Relaxed surfaces of Tc3NiP4 (Pm)

Miller indices refer to the conventional cell with roughly a = 5.6 Å, b = 3.1 Å, c = 6.1 Å, beta = 91.0°. A slab's termination, or an adsorbate's site, needn't be the most stable one. Unless it was free, the lattice is the bulk crystal's, which may come from another functional.

A (010) slab (3 Ni, 12 P and 9 Tc atoms), relaxed in r2SCAN with the first 12 atoms held:
24
Lattice="5.5496 0 0 0.0256 6.1251 0 0 0 22.2259" pbc="T T F"
P 4.282 1.687 5.945
P 1.661 5.217 5.944
Tc 5.485 3.635 6.179
Ni 2.669 3.189 6.323
Tc 2.828 0.68 7.515
P 1.057 2.212 7.518
P 3.839 4.557 7.495
Tc 0.086 6.108 7.526
P 4.444 1.525 9.084
Ni 2.77 3.235 9.084
Tc 5.529 3.691 9.084
P 1.689 5.365 9.084
Tc 2.791 0.668 10.619
P 1.078 2.247 10.647
Tc 0.027 6.117 10.625
P 3.807 4.502 10.661
Tc 5.487 3.708 12.145
P 4.424 1.598 12.213
Ni 2.716 3.212 12.216
P 1.717 5.277 12.196
Tc 5.495 0.059 13.458
Tc 2.765 0.641 13.503
P 0.983 2.13 13.767
P 3.817 4.666 13.885

A (010) slab with N added as an adsorbate (1 N, 6 Ni, 24 P and 18 Tc atoms), relaxed in r2SCAN with the first 24 atoms held:
49
Lattice="-5.5241 6.1251 0 -5.5752 -6.1251 0 0 0 22.2259" pbc="T T F"
P -6.842 -4.438 5.945
P -9.464 -0.909 5.944
P -3.914 -0.909 5.944
P -6.817 1.687 5.945
Tc -5.64 -2.49 6.179
Tc -5.614 3.635 6.179
Ni -2.906 -2.936 6.323
Ni -2.881 3.189 6.323
P -4.518 -3.913 7.518
P -7.286 -1.568 7.495
P -1.736 -1.568 7.495
Tc -11.039 -0.017 7.526
Tc -5.489 -0.017 7.526
Tc -8.272 0.68 7.515
Tc -2.722 0.68 7.515
P -4.493 2.212 7.518
P -6.68 -4.6 9.084
Ni -8.355 -2.89 9.084
Ni -2.805 -2.89 9.084
Tc -5.596 -2.434 9.084
P -9.436 -0.76 9.084
P -3.886 -0.76 9.084
P -6.655 1.525 9.084
Tc -5.571 3.691 9.084
P -4.502 -3.842 10.645
Tc -5.516 0.01 10.592
Tc -8.318 0.688 10.571
Tc -2.707 0.672 10.604
P -4.435 2.254 10.629
P -7.297 -1.601 10.703
P -1.73 -1.607 10.697
Tc -11.051 -0.051 10.672
Ni -8.448 -2.933 12.135
Tc -5.569 -2.405 12.12
P -6.878 1.65 12.067
P -6.663 -4.486 12.158
Tc -5.602 3.612 12.197
Ni -2.834 -2.812 12.317
P -9.369 -0.86 12.297
P -3.919 -0.733 12.306
Tc -5.438 0.678 13.413
Tc -5.614 -6.02 13.493
Tc -8.35 0.749 13.546
Tc -2.688 0.705 13.49
P -4.643 -3.949 13.794
P -4.046 2.374 14.187
P -7.02 3.854 14.173
N -1.593 -0.616 14.416
P -6.812 -0.293 14.856

A (010) slab with N added as an adsorbate (1 N, 6 Ni, 24 P and 18 Tc atoms), relaxed in r2SCAN with the first 24 atoms held:
49
Lattice="-5.5241 6.1251 0 -5.5752 -6.1251 0 0 0 22.2259" pbc="T T F"
P -7.322 -1.451 5.851
P -1.772 -1.451 5.851
P -4.602 -3.981 5.957
P -4.577 2.144 5.957
Tc -8.344 0.657 6.21
Tc -2.794 0.657 6.21
Tc -5.617 0.074 6.265
Tc -0.068 0.074 6.265
P -6.716 -4.51 7.51
Ni -8.41 -2.892 7.522
Ni -2.861 -2.892 7.522
P -9.411 -0.835 7.522
P -3.862 -0.835 7.522
P -6.69 1.615 7.51
Tc -5.643 -2.406 7.577
Tc -5.617 3.719 7.577
P -4.525 -3.872 9.084
P -7.308 -1.596 9.084
P -1.759 -1.596 9.084
Tc -5.555 -0.01 9.084
Tc -8.321 0.706 9.084
Tc -2.772 0.706 9.084
P -4.499 2.254 9.084
Tc -5.529 6.115 9.084
Ni -8.344 -2.89 10.618
Ni -2.838 -2.875 10.623
P -6.705 1.552 10.632
Tc -5.595 3.729 10.582
P -6.639 -4.622 10.659
Tc -5.602 -2.385 10.662
P -9.423 -0.764 10.661
P -3.897 -0.738 10.695
P -4.299 2.298 12.052
P -4.596 -3.969 12.185
P -1.759 -1.609 12.245
Tc -5.54 0.198 12.248
Tc -8.295 0.728 12.164
Tc -2.689 0.663 12.183
P -7.273 -1.488 12.258
Tc -5.457 6.036 12.29
Ni -8.387 -2.93 13.407
Tc -5.667 3.353 13.413
Ni -2.935 -3.045 13.454
Tc -5.587 -2.455 13.535
P -6.662 -4.494 13.807
P -9.719 -1.176 14.034
P -7.007 1.5 14.004
P -4.033 -0.099 14.143
N -3.982 -1.755 14.27

A (010) slab (6 Ni, 24 P and 18 Tc atoms), relaxed in r2SCAN with the first 24 atoms held:
48
Lattice="-5.5241 6.1251 0 -5.5752 -6.1251 0 0 0 22.2259" pbc="T T F"
P -6.842 -4.438 5.945
P -9.464 -0.909 5.944
P -3.914 -0.909 5.944
P -6.817 1.687 5.945
Tc -5.64 -2.49 6.179
Tc -5.614 3.635 6.179
Ni -2.906 -2.936 6.323
Ni -2.881 3.189 6.323
P -4.518 -3.913 7.518
P -7.286 -1.568 7.495
P -1.736 -1.568 7.495
Tc -11.039 -0.017 7.526
Tc -5.489 -0.017 7.526
Tc -8.272 0.68 7.515
Tc -2.722 0.68 7.515
P -4.493 2.212 7.518
P -6.68 -4.6 9.084
Ni -8.355 -2.89 9.084
Ni -2.805 -2.89 9.084
Tc -5.596 -2.434 9.084
P -9.436 -0.76 9.084
P -3.886 -0.76 9.084
P -6.655 1.525 9.084
Tc -5.571 3.691 9.084
P -4.497 -3.838 10.646
Tc -5.526 0.009 10.604
Tc -8.319 0.683 10.572
Tc -2.709 0.666 10.599
P -4.427 2.252 10.628
P -7.297 -1.609 10.705
P -1.737 -1.598 10.676
Tc -5.479 6.076 10.656
Ni -8.424 -2.952 12.133
Tc -5.577 -2.425 12.125
P -6.894 1.671 12.07
P -6.624 -4.525 12.204
Ni -2.848 -2.774 12.239
Tc -5.595 3.599 12.175
P -9.341 -0.86 12.268
P -3.967 -0.716 12.316
Tc -5.473 0.719 13.449
Tc -5.565 -6.11 13.503
Tc -2.657 0.663 13.491
Tc -8.398 0.817 13.545
P -4.738 -3.942 13.832
P -1.688 -1.484 13.936
P -4.04 2.418 14.065
P -6.895 -0.106 14.942

A (010) slab with O added as an adsorbate (6 Ni, 1 O, 24 P and 18 Tc atoms), relaxed in r2SCAN with the first 24 atoms held:
49
Lattice="-5.5241 6.1251 0 -5.5752 -6.1251 0 0 0 22.2259" pbc="T T F"
P -6.842 -4.438 5.945
P -9.464 -0.909 5.944
P -3.914 -0.909 5.944
P -6.817 1.687 5.945
Tc -5.64 -2.49 6.179
Tc -5.614 3.635 6.179
Ni -2.906 -2.936 6.323
Ni -2.881 3.189 6.323
P -4.518 -3.913 7.518
P -7.286 -1.568 7.495
P -1.736 -1.568 7.495
Tc -11.039 -0.017 7.526
Tc -5.489 -0.017 7.526
Tc -8.272 0.68 7.515
Tc -2.722 0.68 7.515
P -4.493 2.212 7.518
P -6.68 -4.6 9.084
Ni -8.355 -2.89 9.084
Ni -2.805 -2.89 9.084
Tc -5.596 -2.434 9.084
P -9.436 -0.76 9.084
P -3.886 -0.76 9.084
P -6.655 1.525 9.084
Tc -5.571 3.691 9.084
P -4.51 -3.876 10.645
P -1.764 -1.603 10.636
Tc -11.097 0.001 10.624
Tc -5.53 -0.005 10.631
Tc -8.307 0.682 10.631
Tc -2.757 0.669 10.611
P -4.466 2.255 10.648
P -7.313 -1.6 10.662
P -6.707 -4.529 12.126
Tc -5.591 3.76 12.128
Ni -8.4 -2.902 12.183
Ni -2.85 -2.924 12.188
Tc -5.625 -2.41 12.183
P -3.805 -0.833 12.245
P -6.667 1.611 12.194
P -9.421 -0.801 12.253
Tc -5.533 0.116 13.453
Tc -0.146 0.1 13.539
Tc -8.304 0.677 13.524
P -4.492 -3.942 13.715
Tc -2.762 0.758 13.668
P -1.733 -1.653 13.797
P -4.569 2.213 13.786
P -7.22 -1.404 13.888
O -1.477 0.875 14.947

A (010) slab with O added as an adsorbate (6 Ni, 1 O, 24 P and 18 Tc atoms), relaxed in r2SCAN with the first 24 atoms held:
49
Lattice="-5.5241 6.1251 0 -5.5752 -6.1251 0 0 0 22.2259" pbc="T T F"
P -6.842 -4.438 5.945
P -9.464 -0.909 5.944
P -3.914 -0.909 5.944
P -6.817 1.687 5.945
Tc -5.64 -2.49 6.179
Tc -5.614 3.635 6.179
Ni -2.906 -2.936 6.323
Ni -2.881 3.189 6.323
P -4.518 -3.913 7.518
P -7.286 -1.568 7.495
P -1.736 -1.568 7.495
Tc -11.039 -0.017 7.526
Tc -5.489 -0.017 7.526
Tc -8.272 0.68 7.515
Tc -2.722 0.68 7.515
P -4.493 2.212 7.518
P -6.68 -4.6 9.084
Ni -8.355 -2.89 9.084
Ni -2.805 -2.89 9.084
Tc -5.596 -2.434 9.084
P -9.436 -0.76 9.084
P -3.886 -0.76 9.084
P -6.655 1.525 9.084
Tc -5.571 3.691 9.084
P -4.488 -3.871 10.645
P -7.31 -1.614 10.645
Tc -5.549 -0.008 10.616
Tc -8.311 0.67 10.618
Tc -2.762 0.674 10.608
Tc -5.525 6.116 10.634
P -1.764 -1.621 10.677
P -4.471 2.249 10.66
P -6.701 -4.538 12.225
Ni -8.375 -2.904 12.153
Ni -2.862 -2.895 12.226
Tc -5.631 -2.407 12.151
P -9.413 -0.851 12.2
P -3.877 -0.822 12.2
P -6.688 1.582 12.176
Tc -5.598 3.683 12.168
Tc -5.608 -6.062 13.478
Tc -5.629 0.058 13.489
Tc -8.33 0.626 13.515
Tc -2.823 0.676 13.49
P -4.576 -3.982 13.74
P -7.33 -1.495 13.832
P -4.58 2.203 13.886
P -1.745 -1.393 13.951
O -5.573 1.585 14.966

A (010) slab with O added as an adsorbate (6 Ni, 1 O, 24 P and 18 Tc atoms), relaxed in r2SCAN with the first 24 atoms held:
49
Lattice="-5.5241 6.1251 0 -5.5752 -6.1251 0 0 0 22.2259" pbc="T T F"
P -7.322 -1.451 5.851
P -1.772 -1.451 5.851
P -4.602 -3.981 5.957
P -4.577 2.144 5.957
Tc -8.344 0.657 6.21
Tc -2.794 0.657 6.21
Tc -5.617 0.074 6.265
Tc -0.068 0.074 6.265
P -6.716 -4.51 7.51
Ni -8.41 -2.892 7.522
Ni -2.861 -2.892 7.522
P -9.411 -0.835 7.522
P -3.862 -0.835 7.522
P -6.69 1.615 7.51
Tc -5.643 -2.406 7.577
Tc -5.617 3.719 7.577
P -4.525 -3.872 9.084
P -7.308 -1.596 9.084
P -1.759 -1.596 9.084
Tc -5.555 -0.01 9.084
Tc -8.321 0.706 9.084
Tc -2.772 0.706 9.084
P -4.499 2.254 9.084
Tc -5.529 6.115 9.084
Ni -8.375 -2.902 10.628
Ni -2.85 -2.899 10.613
P -3.88 -0.769 10.636
Tc -5.596 3.733 10.59
P -6.66 -4.611 10.651
Tc -5.628 -2.392 10.651
P -9.424 -0.764 10.673
P -6.69 1.54 10.658
Tc -8.285 0.704 12.15
P -4.38 2.239 12.104
P -1.748 -1.601 12.219
Tc -5.483 0.08 12.162
Tc -2.701 0.659 12.165
Tc -5.484 6.068 12.244
P -4.576 -3.929 12.255
P -7.286 -1.514 12.258
Ni -8.444 -2.937 13.409
Ni -2.937 -2.948 13.386
Tc -5.66 3.422 13.446
Tc -5.655 -2.431 13.56
P -6.76 -4.46 13.766
P -3.895 -0.9 13.761
P -9.667 -1.089 13.937
P -7.062 1.564 14.075
O -7.145 0.945 15.429
